Relaxed surfaces of Hf3TiN2 (Amm2)

Miller indices refer to the conventional cell with roughly a = 3.2 Å, b = 7.5 Å, c = 7.3 Å. A slab's termination, or an adsorbate's site, needn't be the most stable one. Unless it was free, the lattice is the bulk crystal's, which may come from another functional.

A (001) slab (9 Hf, 6 N and 3 Ti atoms), relaxed in RPBE with the first 11 atoms held:
18
Lattice="3.2308 0 0 0 7.6243 0 0 0 25.3113" pbc="T T F"
Ti 0 0 6.417
N 1.615 0 7.642
Hf 1.615 2.285 7.731
N 0 3.812 7.664
Hf 1.615 5.34 7.731
Hf 0 0 9.227
Ti 0 3.812 9.924
N 1.615 3.812 11.308
Hf 1.615 1.577 11.405
Hf 1.615 6.047 11.405
N 0 0 11.461
Hf 0 3.812 12.867
Ti 0 0 13.604
N 1.615 0 14.971
Hf 1.615 2.269 15.08
Hf 1.615 5.356 15.08
N 0 3.812 15.177
Hf 0 0 16.445

A (001) slab with H added as an adsorbate (1 H, 18 Hf, 12 N and 6 Ti atoms), relaxed in RPBE with the first 20 atoms held:
37
Lattice="6.4616 0 0 0 7.6243 0 0 0 25.3113" pbc="T T F"
Hf 0 0 6.36
Hf 3.231 0 6.36
N 0 3.812 7.617
N 3.231 3.812 7.617
Hf 1.615 2.268 7.721
Hf 4.846 2.268 7.721
Hf 1.615 5.356 7.721
Hf 4.846 5.356 7.721
N 1.615 0 7.836
N 4.846 0 7.836
Ti 0 0 9.203
Ti 3.231 0 9.203
Hf 0 3.812 9.924
Hf 3.231 3.812 9.924
N 0 0 11.35
N 3.231 0 11.35
Hf 1.615 1.577 11.407
Hf 4.846 1.577 11.407
Hf 1.615 6.047 11.407
Hf 4.846 6.047 11.407
N 1.615 3.812 11.489
N 4.846 3.812 11.472
Ti 3.241 3.812 12.869
Ti 6.451 3.812 12.869
Hf 0.019 0 13.589
Hf 3.212 0 13.589
Hf 4.846 2.293 15.02
Hf 4.846 5.331 15.02
N 4.846 0 15.097
Hf 1.615 2.279 15.057
N 0.003 3.812 15.125
N 3.227 3.812 15.125
Hf 1.615 5.346 15.057
N 1.615 0 15.218
Ti 3.34 0 16.417
Ti 6.352 0 16.417
H 4.846 0 17.654

A (001) slab with H added as an adsorbate (1 H, 18 Hf, 12 N and 6 Ti atoms), relaxed in RPBE with the first 22 atoms held:
37
Lattice="6.4616 0 0 0 7.6243 0 0 0 25.3113" pbc="T T F"
Ti 0 0 6.417
Ti 3.231 0 6.417
N 1.615 0 7.642
N 4.846 0 7.642
Hf 1.615 2.285 7.731
Hf 4.846 2.285 7.731
N 0 3.812 7.664
N 3.231 3.812 7.664
Hf 1.615 5.34 7.731
Hf 4.846 5.34 7.731
Hf 0 0 9.227
Hf 3.231 0 9.227
Ti 0 3.812 9.924
Ti 3.231 3.812 9.924
N 1.615 3.812 11.308
N 4.846 3.812 11.308
Hf 1.615 1.577 11.405
Hf 4.846 1.577 11.405
Hf 1.615 6.047 11.405
Hf 4.846 6.047 11.405
N 0 0 11.461
N 3.231 0 11.461
Hf 0.002 3.812 12.868
Hf 3.229 3.812 12.868
Ti 3.235 7.623 13.608
Ti 6.457 7.623 13.608
Hf 1.616 2.273 15.039
Hf 1.615 5.347 15.042
N 1.615 7.622 14.979
N 4.846 7.623 14.977
Hf 4.846 2.259 15.085
Hf 4.846 5.363 15.085
N 0 3.809 15.171
N 3.231 3.81 15.171
Hf 0.043 7.623 16.475
Hf 3.188 7.623 16.475
H 1.614 0.006 17.777

A (001) slab with S added as an adsorbate (18 Hf, 12 N, 1 S and 6 Ti atoms), relaxed in RPBE with the first 20 atoms held:
37
Lattice="6.4616 0 0 0 7.6243 0 0 0 25.3113" pbc="T T F"
Hf 0 0 6.36
Hf 3.231 0 6.36
N 0 3.812 7.617
N 3.231 3.812 7.617
Hf 1.615 2.268 7.721
Hf 4.846 2.268 7.721
Hf 1.615 5.356 7.721
Hf 4.846 5.356 7.721
N 1.615 0 7.836
N 4.846 0 7.836
Ti 0 0 9.203
Ti 3.231 0 9.203
Hf 0 3.812 9.924
Hf 3.231 3.812 9.924
N 0 0 11.35
N 3.231 0 11.35
Hf 1.615 1.577 11.407
Hf 4.846 1.577 11.407
Hf 1.615 6.047 11.407
Hf 4.846 6.047 11.407
N 1.615 3.808 11.484
N 4.846 3.817 11.484
Ti 0.005 3.8 12.872
Ti 3.226 3.8 12.872
Hf 0.009 0.01 13.587
Hf 3.222 0.01 13.587
Hf 1.615 5.349 14.972
N 4.846 0.028 15.09
Hf 1.615 2.301 15.077
Hf 4.846 2.302 15.06
N 0.002 3.815 15.137
N 3.229 3.815 15.137
N 1.615 0.014 15.22
Hf 4.846 5.348 15.152
Ti 3.305 7.567 16.418
Ti 6.388 7.567 16.418
S 4.846 6.354 17.789

A (001) slab with S added as an adsorbate (18 Hf, 12 N, 1 S and 6 Ti atoms), relaxed in RPBE with the first 22 atoms held:
37
Lattice="6.4616 0 0 0 7.6243 0 0 0 25.3113" pbc="T T F"
Ti 0 0 6.417
Ti 3.231 0 6.417
N 1.615 0 7.642
N 4.846 0 7.642
Hf 1.615 2.285 7.731
Hf 4.846 2.285 7.731
N 0 3.812 7.664
N 3.231 3.812 7.664
Hf 1.615 5.34 7.731
Hf 4.846 5.34 7.731
Hf 0 0 9.227
Hf 3.231 0 9.227
Ti 0 3.812 9.924
Ti 3.231 3.812 9.924
N 1.615 3.812 11.308
N 4.846 3.812 11.308
Hf 1.615 1.577 11.405
Hf 4.846 1.577 11.405
Hf 1.615 6.047 11.405
Hf 4.846 6.047 11.405
N 0 0 11.461
N 3.231 0 11.461
Hf 0.004 3.807 12.874
Hf 3.227 3.807 12.874
Ti 3.233 0.012 13.604
Ti 6.459 0.012 13.604
N 1.615 0.006 14.985
N 4.846 0.033 14.964
Hf 4.846 5.38 15.003
Hf 1.615 2.276 15.062
Hf 4.846 2.292 15.103
Hf 1.615 5.352 15.128
N 3.236 3.817 15.18
N 6.457 3.817 15.18
Hf 3.233 7.581 16.48
Hf 6.46 7.581 16.48
S 1.615 6.317 17.9

A (120) slab (24 Hf, 16 N and 8 Ti atoms), relaxed in RPBE:
48
Lattice="7.3484 0 0 0 9.9941 0 0 0 24.8589" pbc="T T F"
N 5.721 1.071 7.959
N 2.246 2.048 8.601
Hf 5.787 4.861 8.618
N 5.906 7.004 8.573
Hf 2.12 9.813 8.637
Hf 0.006 2.131 8.719
Hf 3.676 7.119 8.757
Ti 4.353 2.048 8.892
Hf 5.922 9.236 8.915
Hf 2.28 4.281 8.971
Ti 0.641 7.089 8.956
N 5.804 3.103 9.959
N 2.123 8.112 9.986
Hf 2.169 1.893 11.007
Hf 5.843 6.92 10.998
Ti 4.398 4.14 11.178
Hf 0.015 4.182 11.156
N 2.271 4.174 11.176
Ti 0.707 9.145 11.184
Hf 3.698 9.181 11.155
N 5.94 9.214 11.161
Hf 2.229 6.418 11.406
Hf 5.907 1.43 11.471
N 2.118 0.227 12.441
N 5.792 5.22 12.418
Hf 2.233 4.017 13.388
Hf 5.903 9.023 13.453
Ti 0.724 1.307 13.681
Hf 3.689 1.265 13.703
N 5.945 1.273 13.683
N 2.265 6.228 13.698
Hf 0.024 6.26 13.704
Ti 4.381 6.296 13.675
Hf 5.843 3.555 13.852
Hf 2.169 8.521 13.861
N 2.13 2.344 14.899
N 5.798 7.33 14.873
Hf 5.954 1.167 15.888
Hf 2.248 6.205 15.944
Ti 4.315 8.352 15.903
Ti 0.679 3.4 15.967
Hf 3.68 3.316 16.14
Hf 0.002 8.322 16.102
Hf 2.112 0.586 16.241
Hf 5.794 5.628 16.222
N 5.921 3.399 16.258
N 2.232 8.437 16.286
N 2.047 4.376 16.9

A (120) slab with H added as an adsorbate (1 H, 24 Hf, 16 N and 8 Ti atoms), relaxed in RPBE with the first 25 atoms held:
49
Lattice="7.3484 0 0 0 9.9941 0 0 0 24.8589" pbc="T T F"
N 5.721 1.071 6.709
N 5.906 7.004 7.323
N 2.246 2.048 7.351
Hf 5.787 4.861 7.368
Hf 2.12 9.813 7.387
Hf 0.006 2.131 7.469
Hf 3.676 7.119 7.507
Ti 4.353 2.048 7.642
Hf 2.28 4.281 7.721
Ti 0.641 7.089 7.706
Hf 5.922 9.236 7.665
N 5.804 3.103 8.709
N 2.123 8.112 8.736
Hf 5.843 6.92 9.748
Hf 2.169 1.893 9.757
Ti 4.398 4.14 9.928
Hf 0.015 4.182 9.906
N 2.271 4.174 9.926
Ti 0.707 9.145 9.934
Hf 3.698 9.181 9.905
N 5.94 9.214 9.911
Hf 5.907 1.43 10.221
Hf 2.229 6.418 10.156
N 2.118 0.227 11.191
N 5.792 5.22 11.168
Hf 2.229 4.016 12.132
Hf 5.899 9.029 12.21
Ti 0.726 1.303 12.431
Hf 3.687 1.27 12.447
N 5.944 1.273 12.437
N 2.265 6.232 12.445
Ti 4.376 6.285 12.439
Hf 0.026 6.257 12.455
Hf 5.847 3.551 12.595
Hf 2.176 8.516 12.604
N 2.13 2.349 13.647
N 5.795 7.324 13.584
Hf 5.951 1.175 14.636
Ti 0.682 3.413 14.706
Hf 2.243 6.203 14.692
Ti 4.337 8.325 14.69
Hf 3.685 3.334 14.873
Hf 7.345 8.311 14.865
Hf 2.127 0.587 14.981
N 5.923 3.414 15
Hf 5.808 5.634 15
N 2.227 8.441 15.004
N 2.05 4.376 15.653
H 5.729 7.511 16.027

A (120) slab with H added as an adsorbate (1 H, 24 Hf, 16 N and 8 Ti atoms), relaxed in RPBE with the first 25 atoms held:
49
Lattice="7.3484 0 0 0 9.9941 0 0 0 24.8589" pbc="T T F"
N 5.721 1.071 6.709
N 5.906 7.004 7.323
N 2.246 2.048 7.351
Hf 5.787 4.861 7.368
Hf 2.12 9.813 7.387
Hf 0.006 2.131 7.469
Hf 3.676 7.119 7.507
Ti 4.353 2.048 7.642
Hf 2.28 4.281 7.721
Ti 0.641 7.089 7.706
Hf 5.922 9.236 7.665
N 5.804 3.103 8.709
N 2.123 8.112 8.736
Hf 5.843 6.92 9.748
Hf 2.169 1.893 9.757
Ti 4.398 4.14 9.928
Hf 0.015 4.182 9.906
N 2.271 4.174 9.926
Ti 0.707 9.145 9.934
Hf 3.698 9.181 9.905
N 5.94 9.214 9.911
Hf 5.907 1.43 10.221
Hf 2.229 6.418 10.156
N 2.118 0.227 11.191
N 5.792 5.22 11.168
Hf 2.235 4.017 12.142
Hf 5.902 9.025 12.195
Ti 0.723 1.297 12.427
N 5.944 1.276 12.437
N 2.266 6.228 12.45
Ti 4.38 6.312 12.426
Hf 3.688 1.259 12.451
Hf 0.024 6.266 12.451
Hf 5.839 3.555 12.603
Hf 2.169 8.515 12.603
N 2.126 2.338 13.647
N 5.801 7.335 13.632
Hf 5.938 1.136 14.646
Ti 0.679 3.378 14.725
Hf 2.247 6.183 14.693
Ti 4.306 8.374 14.676
Hf 3.672 3.291 14.9
Hf 0.008 8.333 14.859
Hf 2.109 0.577 14.976
N 5.913 3.389 14.994
Hf 5.79 5.626 14.962
N 2.23 8.418 15.011
N 2.042 4.357 15.656
H 5.714 9.314 15.701

A (120) slab with H added as an adsorbate (1 H, 24 Hf, 16 N and 8 Ti atoms), relaxed in RPBE with the first 25 atoms held:
49
Lattice="7.3484 0 0 0 9.9941 0 0 0 24.8589" pbc="T T F"
N 5.721 1.071 6.709
N 5.906 7.004 7.323
N 2.246 2.048 7.351
Hf 5.787 4.861 7.368
Hf 2.12 9.813 7.387
Hf 0.006 2.131 7.469
Hf 3.676 7.119 7.507
Ti 4.353 2.048 7.642
Hf 2.28 4.281 7.721
Ti 0.641 7.089 7.706
Hf 5.922 9.236 7.665
N 5.804 3.103 8.709
N 2.123 8.112 8.736
Hf 5.843 6.92 9.748
Hf 2.169 1.893 9.757
Ti 4.398 4.14 9.928
Hf 0.015 4.182 9.906
N 2.271 4.174 9.926
Ti 0.707 9.145 9.934
Hf 3.698 9.181 9.905
N 5.94 9.214 9.911
Hf 5.907 1.43 10.221
Hf 2.229 6.418 10.156
N 2.118 0.227 11.191
N 5.792 5.22 11.168
Hf 2.259 4.02 12.135
Hf 5.917 9.024 12.198
Ti 0.719 1.333 12.415
N 5.94 1.281 12.444
N 2.263 6.232 12.444
Ti 4.377 6.322 12.402
Hf 3.682 1.247 12.465
Hf 0.018 6.241 12.463
Hf 5.818 3.554 12.602
Hf 2.139 8.521 12.609
N 2.133 2.356 13.644
N 5.78 7.324 13.623
Ti 4.275 8.392 14.627
Hf 6.037 1.167 14.651
Ti 0.678 3.442 14.688
Hf 2.259 6.198 14.687
Hf 7.323 8.285 14.845
Hf 3.664 3.262 14.931
Hf 2.011 0.595 14.999
N 5.907 3.399 14.999
Hf 5.727 5.618 14.961
N 2.217 8.419 15.016
N 2.07 4.37 15.659
H 0.144 0.121 15.842

A (120) slab with S added as an adsorbate (24 Hf, 16 N, 1 S and 8 Ti atoms), relaxed in RPBE with the first 25 atoms held:
49
Lattice="7.3484 0 0 0 9.9941 0 0 0 24.8589" pbc="T T F"
N 5.721 1.071 6.709
N 5.906 7.004 7.323
N 2.246 2.048 7.351
Hf 5.787 4.861 7.368
Hf 2.12 9.813 7.387
Hf 0.006 2.131 7.469
Hf 3.676 7.119 7.507
Ti 4.353 2.048 7.642
Hf 2.28 4.281 7.721
Ti 0.641 7.089 7.706
Hf 5.922 9.236 7.665
N 5.804 3.103 8.709
N 2.123 8.112 8.736
Hf 5.843 6.92 9.748
Hf 2.169 1.893 9.757
Ti 4.398 4.14 9.928
Hf 0.015 4.182 9.906
N 2.271 4.174 9.926
Ti 0.707 9.145 9.934
Hf 3.698 9.181 9.905
N 5.94 9.214 9.911
Hf 5.907 1.43 10.221
Hf 2.229 6.418 10.156
N 2.118 0.227 11.191
N 5.792 5.22 11.168
Hf 2.267 4.012 12.151
Hf 5.915 9.032 12.212
Hf 3.685 1.243 12.44
Ti 0.725 1.333 12.4
N 5.951 1.29 12.437
N 2.268 6.232 12.439
Ti 4.378 6.335 12.393
Hf 0.012 6.238 12.466
Hf 5.801 3.559 12.604
Hf 2.135 8.511 12.6
N 5.763 7.335 13.624
N 2.128 2.323 13.671
Hf 5.979 1.163 14.677
Ti 0.669 3.448 14.669
Hf 2.29 6.166 14.674
Ti 4.276 8.421 14.685
N 5.903 3.415 14.945
Hf 5.688 5.62 14.946
Hf 7.315 8.261 14.859
Hf 2.013 0.546 15.01
Hf 3.659 3.204 15.016
N 2.158 8.387 14.965
N 2.053 4.347 15.668
S 4.057 0.959 16.425

A (120) slab with S added as an adsorbate (24 Hf, 16 N, 1 S and 8 Ti atoms), relaxed in RPBE with the first 25 atoms held:
49
Lattice="7.3484 0 0 0 9.9941 0 0 0 24.8589" pbc="T T F"
N 5.721 1.071 6.709
N 5.906 7.004 7.323
N 2.246 2.048 7.351
Hf 5.787 4.861 7.368
Hf 2.12 9.813 7.387
Hf 0.006 2.131 7.469
Hf 3.676 7.119 7.507
Ti 4.353 2.048 7.642
Hf 2.28 4.281 7.721
Ti 0.641 7.089 7.706
Hf 5.922 9.236 7.665
N 5.804 3.103 8.709
N 2.123 8.112 8.736
Hf 5.843 6.92 9.748
Hf 2.169 1.893 9.757
Ti 4.398 4.14 9.928
Hf 0.015 4.182 9.906
N 2.271 4.174 9.926
Ti 0.707 9.145 9.934
Hf 3.698 9.181 9.905
N 5.94 9.214 9.911
Hf 5.907 1.43 10.221
Hf 2.229 6.418 10.156
N 2.118 0.227 11.191
N 5.792 5.22 11.168
Hf 2.245 4.02 12.133
Hf 5.905 9.024 12.22
Ti 0.716 1.323 12.411
N 5.94 1.274 12.434
N 2.265 6.235 12.425
Ti 4.382 6.312 12.416
Hf 3.684 1.255 12.451
Hf 0.02 6.25 12.471
Hf 5.826 3.55 12.589
Hf 2.161 8.513 12.595
N 2.12 2.351 13.638
N 5.789 7.32 13.606
Hf 5.983 1.183 14.624
Hf 2.272 6.183 14.646
Ti 0.669 3.43 14.7
Ti 4.301 8.351 14.721
Hf 3.652 3.287 14.909
Hf 0.02 8.296 14.898
Hf 2.062 0.594 14.965
N 5.899 3.399 14.997
Hf 5.726 5.603 15.024
N 2.227 8.426 14.983
N 2.044 4.379 15.661
S 5.713 7.526 16.676

A (120) slab with S added as an adsorbate (24 Hf, 16 N, 1 S and 8 Ti atoms), relaxed in RPBE with the first 25 atoms held:
49
Lattice="7.3484 0 0 0 9.9941 0 0 0 24.8589" pbc="T T F"
N 5.721 1.071 6.709
N 5.906 7.004 7.323
N 2.246 2.048 7.351
Hf 5.787 4.861 7.368
Hf 2.12 9.813 7.387
Hf 0.006 2.131 7.469
Hf 3.676 7.119 7.507
Ti 4.353 2.048 7.642
Hf 2.28 4.281 7.721
Ti 0.641 7.089 7.706
Hf 5.922 9.236 7.665
N 5.804 3.103 8.709
N 2.123 8.112 8.736
Hf 5.843 6.92 9.748
Hf 2.169 1.893 9.757
Ti 4.398 4.14 9.928
Hf 0.015 4.182 9.906
N 2.271 4.174 9.926
Ti 0.707 9.145 9.934
Hf 3.698 9.181 9.905
N 5.94 9.214 9.911
Hf 5.907 1.43 10.221
Hf 2.229 6.418 10.156
N 2.118 0.227 11.191
N 5.792 5.22 11.168
Hf 2.15 4.003 12.158
Hf 5.864 9.025 12.207
Hf 3.702 1.321 12.388
N 5.95 1.281 12.437
N 2.265 6.221 12.445
Hf 0.035 6.324 12.392
Ti 0.736 1.241 12.458
Ti 4.402 6.234 12.483
Hf 5.935 3.56 12.603
Hf 2.246 8.512 12.602
N 5.863 7.327 13.643
N 2.145 2.287 13.684
Hf 5.815 1.164 14.669
Hf 2.165 6.175 14.679
Ti 4.379 8.245 14.675
Hf 3.725 3.431 14.785
Ti 0.727 3.157 14.924
Hf 0.084 8.435 14.855
Hf 2.427 0.546 15.041
N 5.956 3.408 14.973
Hf 6.015 5.617 14.971
N 2.331 8.392 14.976
N 2.016 4.338 15.662
S 0.343 0.868 16.385

A (001) slab (9 Hf, 6 N and 3 Ti atoms), relaxed in r2SCAN with the first 11 atoms held:
18
Lattice="3.198 0 0 0 7.5361 0 0 0 25.1997" pbc="T T F"
Ti 0 0 6.416
N 1.599 0 7.618
Hf 1.599 2.258 7.711
N 0 3.768 7.662
Hf 1.599 5.279 7.711
Hf 0 0 9.196
Ti 0 3.768 9.885
Hf 1.599 1.559 11.347
N 1.599 3.768 11.251
Hf 1.599 5.977 11.347
N 0 0 11.404
Hf 0 3.768 12.791
Ti 0 0 13.52
N 1.599 0 14.876
Hf 1.599 2.242 14.987
Hf 1.599 5.294 14.987
N 0 3.768 15.064
Hf 0 0 16.325

A (001) slab with F added as an adsorbate (1 F, 18 Hf, 12 N and 6 Ti atoms), relaxed in r2SCAN with the first 22 atoms held:
37
Lattice="6.396 0 0 0 7.5361 0 0 0 25.1997" pbc="T T F"
Ti 0 0 6.416
Ti 3.198 0 6.416
N 1.599 0 7.618
N 4.797 0 7.618
Hf 1.599 2.258 7.711
Hf 4.797 2.258 7.711
N 0 3.768 7.662
N 3.198 3.768 7.662
Hf 1.599 5.279 7.711
Hf 4.797 5.279 7.711
Hf 0 0 9.196
Hf 3.198 0 9.196
Ti 0 3.768 9.885
Ti 3.198 3.768 9.885
Hf 1.599 1.559 11.347
Hf 4.797 1.559 11.347
N 1.599 3.768 11.251
N 4.797 3.768 11.251
Hf 1.599 5.977 11.347
Hf 4.797 5.977 11.347
N 0 0 11.404
N 3.198 0 11.404
Hf 0.007 3.768 12.79
Hf 3.191 3.768 12.79
Ti 3.203 0 13.527
Ti 6.391 0 13.527
N 1.599 0 14.931
N 4.797 0 14.886
Hf 1.6 2.254 14.899
Hf 1.598 5.282 14.901
Hf 4.796 2.232 15.003
Hf 4.798 5.304 15.004
N 3.205 3.769 15.054
N 6.389 3.768 15.054
Hf 0.024 7.533 16.384
Hf 3.174 7.535 16.384
F 1.599 0 17.824

A (001) slab with F added as an adsorbate (1 F, 18 Hf, 12 N and 6 Ti atoms), relaxed in r2SCAN with the first 20 atoms held:
37
Lattice="6.396 0 0 0 7.5361 0 0 0 25.1997" pbc="T T F"
Hf 0 0 6.364
Hf 3.198 0 6.364
N 0 3.768 7.616
N 3.198 3.768 7.616
Hf 1.599 2.242 7.698
Hf 4.797 2.242 7.698
Hf 1.599 5.294 7.698
Hf 4.797 5.294 7.698
N 1.599 0 7.817
N 4.797 0 7.817
Ti 0 0 9.173
Ti 3.198 0 9.173
Hf 0 3.768 9.885
Hf 3.198 3.768 9.885
N 0 0 11.296
N 3.198 0 11.296
Hf 1.599 1.559 11.353
Hf 4.797 1.559 11.353
Hf 1.599 5.977 11.353
Hf 4.797 5.977 11.353
N 1.599 3.768 11.401
N 4.797 3.768 11.419
Ti 0.021 3.768 12.789
Ti 3.177 3.768 12.789
Hf 3.226 0 13.513
Hf 6.368 0 13.513
Hf 1.599 2.272 14.874
Hf 1.599 5.265 14.874
N 1.599 0.001 15.027
Hf 4.797 2.25 14.967
N 3.208 3.768 14.999
N 6.386 3.768 14.999
Hf 4.797 5.288 14.967
N 4.797 0.001 15.131
Ti 0.099 0.001 16.328
Ti 3.099 0.001 16.328
F 1.599 0.005 17.697

A (120) slab (24 Hf, 16 N and 8 Ti atoms), relaxed in r2SCAN:
48
Lattice="7.2691 0 0 0 9.8844 0 0 0 24.7529" pbc="T T F"
N 5.657 1.066 7.988
N 2.224 2.026 8.598
Hf 5.746 4.814 8.596
N 5.842 6.925 8.568
Hf 2.113 9.706 8.618
Hf 0.015 2.11 8.712
Hf 3.633 7.032 8.751
Ti 4.3 2.053 8.877
Ti 0.643 7.018 8.938
Hf 5.854 9.124 8.896
Hf 2.239 4.242 8.957
N 5.743 3.079 9.927
N 2.1 8.029 9.957
Hf 2.147 1.879 10.971
Hf 5.782 6.847 10.959
Hf 0.012 4.14 11.122
N 2.242 4.135 11.14
Ti 4.348 4.104 11.133
Ti 0.697 9.053 11.14
Hf 3.658 9.081 11.12
N 5.873 9.127 11.11
Hf 5.836 1.424 11.428
Hf 2.197 6.354 11.367
N 2.091 0.232 12.387
N 5.726 5.173 12.366
Hf 2.201 3.981 13.324
Hf 5.832 8.935 13.386
Ti 0.713 1.301 13.62
Hf 3.646 1.265 13.631
N 5.877 1.27 13.612
Hf 0.023 6.208 13.633
N 2.238 6.162 13.643
Ti 4.332 6.236 13.613
Hf 5.781 3.526 13.782
Hf 2.148 8.442 13.794
N 2.109 2.325 14.826
N 5.734 7.26 14.796
Hf 5.874 1.162 15.796
Ti 4.278 8.271 15.815
Ti 0.665 3.352 15.875
Hf 2.219 6.165 15.857
Hf 3.649 3.295 16.041
Hf 7.267 8.257 16.002
Hf 5.747 5.583 16.134
Hf 2.112 0.59 16.157
N 5.858 3.378 16.155
N 2.208 8.364 16.185
N 2.022 4.339 16.765

A (120) slab with F added as an adsorbate (1 F, 24 Hf, 16 N and 8 Ti atoms), relaxed in r2SCAN with the first 25 atoms held:
49
Lattice="7.2691 0 0 0 9.8844 0 0 0 24.7529" pbc="T T F"
N 5.657 1.066 6.738
N 2.224 2.026 7.348
Hf 5.746 4.814 7.346
N 5.842 6.925 7.318
Hf 2.113 9.706 7.368
Hf 0.015 2.11 7.462
Hf 3.633 7.032 7.501
Ti 4.3 2.053 7.627
Hf 5.854 9.124 7.646
Hf 2.239 4.242 7.707
Ti 0.643 7.018 7.688
N 5.743 3.079 8.677
N 2.1 8.029 8.707
Hf 2.147 1.879 9.721
Hf 5.782 6.847 9.709
Hf 0.012 4.14 9.872
N 2.242 4.135 9.89
Ti 4.348 4.104 9.883
Ti 0.697 9.053 9.89
Hf 3.658 9.081 9.87
N 5.873 9.127 9.86
Hf 2.197 6.354 10.117
Hf 5.836 1.424 10.178
N 2.091 0.232 11.137
N 5.726 5.173 11.116
Hf 2.243 3.983 12.075
Hf 5.908 8.939 12.145
Ti 0.699 1.357 12.31
Ti 4.327 6.296 12.331
Hf 3.629 1.214 12.416
N 5.866 1.278 12.354
Hf 0.002 6.16 12.439
N 2.234 6.178 12.371
Hf 5.71 3.518 12.518
Hf 2.069 8.434 12.531
N 2.08 2.33 13.564
N 5.688 7.281 13.582
Ti 4.172 8.451 14.422
Hf 5.926 1.158 14.537
Ti 0.622 3.426 14.552
Hf 2.265 6.14 14.565
Hf 1.953 0.595 14.883
Hf 3.574 3.218 14.87
N 5.79 3.381 14.876
Hf 5.625 5.526 14.911
Hf 7.236 8.156 14.853
N 2.122 8.343 14.914
N 1.985 4.346 15.526
F 6.289 6.943 16.323

A (120) slab with F added as an adsorbate (1 F, 24 Hf, 16 N and 8 Ti atoms), relaxed in r2SCAN with the first 25 atoms held:
49
Lattice="7.2691 0 0 0 9.8844 0 0 0 24.7529" pbc="T T F"
N 5.657 1.066 6.738
N 2.224 2.026 7.348
Hf 5.746 4.814 7.346
N 5.842 6.925 7.318
Hf 2.113 9.706 7.368
Hf 0.015 2.11 7.462
Hf 3.633 7.032 7.501
Ti 4.3 2.053 7.627
Hf 5.854 9.124 7.646
Hf 2.239 4.242 7.707
Ti 0.643 7.018 7.688
N 5.743 3.079 8.677
N 2.1 8.029 8.707
Hf 2.147 1.879 9.721
Hf 5.782 6.847 9.709
Hf 0.012 4.14 9.872
N 2.242 4.135 9.89
Ti 4.348 4.104 9.883
Ti 0.697 9.053 9.89
Hf 3.658 9.081 9.87
N 5.873 9.127 9.86
Hf 2.197 6.354 10.117
Hf 5.836 1.424 10.178
N 2.091 0.232 11.137
N 5.726 5.173 11.116
Hf 2.243 3.988 12.069
Hf 5.857 8.939 12.142
Ti 4.324 6.266 12.329
Hf 3.637 1.244 12.39
Ti 0.708 1.343 12.369
N 5.869 1.28 12.373
Hf 0.016 6.177 12.4
N 2.236 6.172 12.381
Hf 5.746 3.527 12.528
Hf 2.093 8.446 12.545
N 5.72 7.244 13.536
N 2.121 2.34 13.569
Hf 5.957 1.171 14.548
Ti 4.23 8.293 14.51
Ti 0.658 3.43 14.554
Hf 2.231 6.151 14.596
Hf 7.215 8.182 14.777
Hf 2.001 0.6 14.929
Hf 3.616 3.232 14.853
N 5.837 3.363 14.902
Hf 5.65 5.563 14.873
N 2.193 8.345 14.9
N 2.032 4.332 15.531
F 0.146 0.12 16.009

A (001) slab with OH added as an adsorbate (1 H, 18 Hf, 12 N, 1 O and 6 Ti atoms), relaxed in RPBE with the first 22 atoms held:
38
Lattice="6.4616 0 0 0 7.6243 0 0 0 25.3113" pbc="T T F"
Ti 0 0 6.417
Ti 3.231 0 6.417
N 1.615 0 7.642
N 4.846 0 7.642
Hf 1.615 2.285 7.731
Hf 4.846 2.285 7.731
N 0 3.812 7.664
N 3.231 3.812 7.664
Hf 1.615 5.34 7.731
Hf 4.846 5.34 7.731
Hf 0 0 9.227
Hf 3.231 0 9.227
Ti 0 3.812 9.924
Ti 3.231 3.812 9.924
N 1.615 3.812 11.308
N 4.846 3.812 11.308
Hf 1.615 1.577 11.405
Hf 4.846 1.577 11.405
Hf 1.615 6.047 11.405
Hf 4.846 6.047 11.405
N 0 0 11.461
N 3.231 0 11.461
Hf 0.007 3.811 12.866
Hf 3.224 3.811 12.866
Ti 3.236 0.004 13.612
Ti 6.456 0.004 13.612
N 1.615 0.004 15.02
N 4.846 0.006 14.978
Hf 1.615 2.284 15.007
Hf 1.615 5.348 14.991
Hf 4.846 2.264 15.092
Hf 4.846 5.369 15.091
N 3.238 3.818 15.166
N 6.455 3.818 15.166
Hf 0.024 0.007 16.499
Hf 3.207 0.007 16.499
O 1.616 7.558 18.009
H 1.615 7.028 18.819

A (001) slab with OH added as an adsorbate (1 H, 18 Hf, 12 N, 1 O and 6 Ti atoms), relaxed in RPBE with the first 20 atoms held:
38
Lattice="6.4616 0 0 0 7.6243 0 0 0 25.3113" pbc="T T F"
Hf 0 0 6.36
Hf 3.231 0 6.36
N 0 3.812 7.617
N 3.231 3.812 7.617
Hf 1.615 2.268 7.721
Hf 4.846 2.268 7.721
Hf 1.615 5.356 7.721
Hf 4.846 5.356 7.721
N 1.615 0 7.836
N 4.846 0 7.836
Ti 0 0 9.203
Ti 3.231 0 9.203
Hf 0 3.812 9.924
Hf 3.231 3.812 9.924
N 0 0 11.35
N 3.231 0 11.35
Hf 1.615 1.577 11.407
Hf 4.846 1.577 11.407
Hf 1.615 6.047 11.407
Hf 4.846 6.047 11.407
N 1.615 3.812 11.462
N 4.846 3.812 11.479
Ti 0.019 3.812 12.865
Ti 3.211 3.812 12.865
Hf 3.257 0 13.595
Hf 6.435 0 13.595
Hf 1.615 2.299 14.975
Hf 1.615 5.327 14.973
N 1.615 0.001 15.126
Hf 4.846 2.277 15.066
N 3.24 3.812 15.114
N 6.452 3.812 15.114
Hf 4.846 5.348 15.066
N 4.846 0.001 15.209
Ti 0.088 0 16.438
Ti 3.143 0 16.438
O 1.615 7.61 17.851
H 1.617 7.548 18.816
